Relaxed structures: P42/mnm MoO2(101) on Cmc21 Si2N2O(100)

1 cell of MoO2(101) on 1 of Si2N2O(100), with [010] along [001]; the film is strained by −1.3% and −2.1% in the plane and +1.6% along its normal. The learned potential PET-MAD placed the film on the substrate, for up to three pairs of terminations. DFT then relaxed up to 6 Å on each side of the interface, with the rest of the substrate held and the rest of the film rigid, and the same atoms of each slab alone.

The strained slab of P42/mnm MoO2(101) alone (10 Mo and 20 O atoms), relaxed in r2SCAN+rVV10:
30
Lattice="4.8488 0 0 0 5.4893 0 0 0 24" pbc="T T F"
O 0.302 1.817 6.599
O 0.129 4.561 6.597
Mo 3.917 0.476 7.144
Mo 1.363 3.22 7.145
O 2.883 2.311 7.852
O 2.397 5.056 7.851
O 4.807 0.622 8.888
O 0.472 3.365 8.888
Mo 3.863 2.269 9.68
Mo 1.415 5.013 9.677
O 2.474 1.077 10.264
O 2.804 3.821 10.265
O 0.062 1.835 11.305
O 0.367 4.578 11.302
Mo 1.427 0.63 11.904
Mo 3.851 3.379 11.907
O 2.402 2.255 12.699
O 2.873 5.003 12.695
O 0.445 0.669 13.667
O 4.831 3.416 13.668
Mo 1.364 2.297 14.48
Mo 3.913 5.045 14.481
O 2.768 1.079 15.069
O 2.508 3.822 15.066
O 0.324 1.947 16.192
O 0.1 4.69 16.186
Mo 3.703 0.691 16.684
Mo 1.578 3.434 16.681
O 2.74 2.228 17.46
O 2.533 4.973 17.459
